Relaxed structures: P63/mmc Ti2AlN(0001) on F-43m InAs(111)A

9 cells of Ti2AlN(0001) on 4 of InAs(111)A, with [2-1-10] along [10-1]; the film is strained by −3.5% and −3.5% in the plane and +2.1% along its normal. The learned potential PET-MAD placed the film on the substrate, for up to three pairs of terminations. DFT then relaxed up to 6 Å on each side of the interface, with the rest of the substrate held and the rest of the film rigid, and the same atoms of each slab alone.

The strained slab of P63/mmc Ti2AlN(0001) alone (18 Al, 18 N and 36 Ti atoms), relaxed in r2SCAN+rVV10:
72
Lattice="8.6093 0 0 -4.3047 7.4559 0 0 0 25.6" pbc="T T F"
Ti 0.687 2.072 7.034
Ti 3.557 2.072 7.034
Ti 6.427 2.072 7.034
Ti -0.748 4.558 7.034
Ti 2.122 4.558 7.034
Ti 4.992 4.558 7.034
Ti -2.183 7.043 7.034
Ti 0.687 7.043 7.034
Ti 3.557 7.043 7.034
N 2.131 1.239 8.212
N 5.001 1.239 8.212
N 7.871 1.239 8.212
N 0.696 3.724 8.212
N 3.566 3.724 8.212
N 6.436 3.724 8.212
N -0.739 6.209 8.212
N 2.131 6.209 8.212
N 5.001 6.209 8.212
Ti 0.7 0.408 9.406
Ti 3.57 0.408 9.406
Ti 6.44 0.408 9.406
Ti -0.735 2.893 9.406
Ti 2.135 2.893 9.406
Ti 5.005 2.893 9.406
Ti -2.169 5.379 9.406
Ti 0.7 5.379 9.406
Ti 3.57 5.379 9.406
Al 0.694 2.07 11.679
Al 3.564 2.07 11.679
Al 6.433 2.07 11.679
Al -0.741 4.555 11.679
Al 2.129 4.555 11.679
Al 4.998 4.555 11.679
Al -2.176 7.04 11.679
Al 0.694 7.04 11.679
Al 3.564 7.04 11.679
Ti 0.693 0.412 13.919
Ti 3.563 0.412 13.919
Ti 6.433 0.412 13.919
Ti -0.742 2.898 13.919
Ti 2.128 2.898 13.919
Ti 4.998 2.898 13.919
Ti -2.177 5.383 13.919
Ti 0.693 5.383 13.919
Ti 3.563 5.383 13.919
N 2.128 1.242 15.118
N 4.998 1.242 15.118
N 7.868 1.242 15.118
N 0.693 3.727 15.118
N 3.563 3.727 15.118
N 6.433 3.727 15.118
N -0.742 6.212 15.118
N 2.128 6.212 15.118
N 4.998 6.212 15.118
Ti 0.694 2.068 16.317
Ti 3.564 2.068 16.317
Ti 6.434 2.068 16.317
Ti -0.741 4.553 16.317
Ti 2.129 4.553 16.317
Ti 4.999 4.553 16.317
Ti -2.176 7.039 16.317
Ti 0.694 7.039 16.317
Ti 3.564 7.039 16.317
Al 0.694 0.409 18.57
Al 3.563 0.409 18.57
Al 6.433 0.409 18.57
Al -0.741 2.894 18.57
Al 2.129 2.894 18.57
Al 4.998 2.894 18.57
Al -2.176 5.379 18.57
Al 0.694 5.379 18.57
Al 3.564 5.379 18.57

The interface (18 Al, 28 As, 28 In, 18 N and 36 Ti atoms), relaxed in r2SCAN+rVV10:
128
Lattice="8.6093 0 0 -4.3047 7.4559 0 0 0 50.4" pbc="T T F"
As 4.307 2.415 6.654
As -2.089 6.244 6.653
As 2.097 6.245 6.654
In 2.574 3.971 7.831
In 6.053 3.959 7.822
In 4.309 6.977 7.822
In 0.003 7.455 7.819
As 0 0.017 10.414
As -2.137 3.715 10.418
As 2.136 3.714 10.42
As 0 7.451 10.449
In 2.167 1.229 11.302
In 6.443 1.23 11.303
In -0.002 4.984 11.303
In 4.304 4.97 11.313
As 2.152 1.243 13.938
As 6.457 1.243 13.938
As 0 4.971 13.938
As 4.305 4.971 13.938
In 0 2.485 14.817
In 4.305 2.485 14.817
In -2.152 6.213 14.817
In 2.152 6.213 14.817
As 0 2.485 17.453
As 4.305 2.485 17.453
As -2.152 6.213 17.453
As 2.152 6.213 17.453
In 0 0 18.332
In 4.305 0 18.332
In -2.152 3.728 18.332
In 2.152 3.728 18.332
As 0 0 20.968
As 4.305 0 20.968
As -2.152 3.728 20.968
As 2.152 3.728 20.968
In 2.152 1.243 21.846
In 6.457 1.243 21.846
In 0 4.971 21.846
In 4.305 4.971 21.846
As 2.152 1.243 24.482
As 6.457 1.243 24.482
As 0 4.971 24.482
As 4.305 4.971 24.482
In -2.154 6.214 24.975
In -0.074 2.442 25.446
In 2.153 6.299 25.446
In 4.382 2.441 25.454
In 2.172 3.73 28.002
As -0.128 2.421 28.052
As 4.468 2.407 28.061
As 2.159 6.378 28.05
In 4.614 0.157 29.7
In 8.319 0.185 29.703
In 6.491 3.412 29.702
As -2.145 6.231 30.216
As 2.139 3.759 30.52
Ti -0.717 2.079 32.235
Ti 5.048 2.079 32.244
Ti 2.165 7.071 32.235
Ti 2.167 2.061 32.281
Ti -2.143 4.565 32.298
Ti 0.701 4.589 32.282
Ti 3.623 4.583 32.28
Ti -3.586 7.064 32.287
Ti -0.701 7.064 32.298
N 0.724 2.916 33.448
N 3.599 2.916 33.441
N 2.161 5.406 33.448
N 2.161 0.408 33.47
N 5.048 0.439 33.46
N 7.886 0.44 33.456
N 6.468 2.899 33.46
N -0.729 5.415 33.473
N 5.052 5.415 33.47
Ti 2.164 3.745 34.647
Ti 0.72 1.262 34.655
Ti 3.608 1.264 34.659
Ti 6.466 1.26 34.662
Ti -0.711 3.739 34.66
Ti 5.034 3.734 34.659
Ti -2.146 6.233 34.665
Ti 0.731 6.237 34.66
Ti 3.591 6.236 34.655
Al -0.703 2.087 36.925
Al 2.166 2.087 36.925
Al 5.036 2.087 36.925
Al -2.138 4.572 36.925
Al 0.732 4.572 36.925
Al 3.601 4.572 36.925
Al -3.573 7.057 36.925
Al -0.703 7.057 36.925
Al 2.166 7.057 36.925
Ti 0.731 1.257 39.164
Ti 3.601 1.257 39.164
Ti 6.471 1.257 39.164
Ti -0.703 3.743 39.164
Ti 2.166 3.743 39.164
Ti 5.036 3.743 39.164
Ti -2.138 6.228 39.164
Ti 0.732 6.228 39.164
Ti 3.601 6.228 39.164
N 2.166 0.429 40.363
N 5.035 0.429 40.363
N 7.905 0.429 40.363
N 0.731 2.914 40.363
N 3.601 2.914 40.363
N 6.47 2.914 40.363
N -0.704 5.4 40.363
N 2.166 5.4 40.363
N 5.035 5.4 40.363
Ti -0.702 2.086 41.562
Ti 2.168 2.086 41.562
Ti 5.038 2.086 41.562
Ti -2.137 4.571 41.562
Ti 0.733 4.571 41.562
Ti 3.603 4.571 41.562
Ti -3.572 7.057 41.562
Ti -0.702 7.057 41.562
Ti 2.168 7.057 41.562
Al 0.735 1.256 43.816
Al 3.605 1.256 43.816
Al 6.475 1.256 43.816
Al -0.7 3.741 43.816
Al 2.17 3.741 43.816
Al 5.04 3.741 43.816
Al -2.135 6.227 43.816
Al 0.735 6.227 43.816
Al 3.605 6.227 43.816
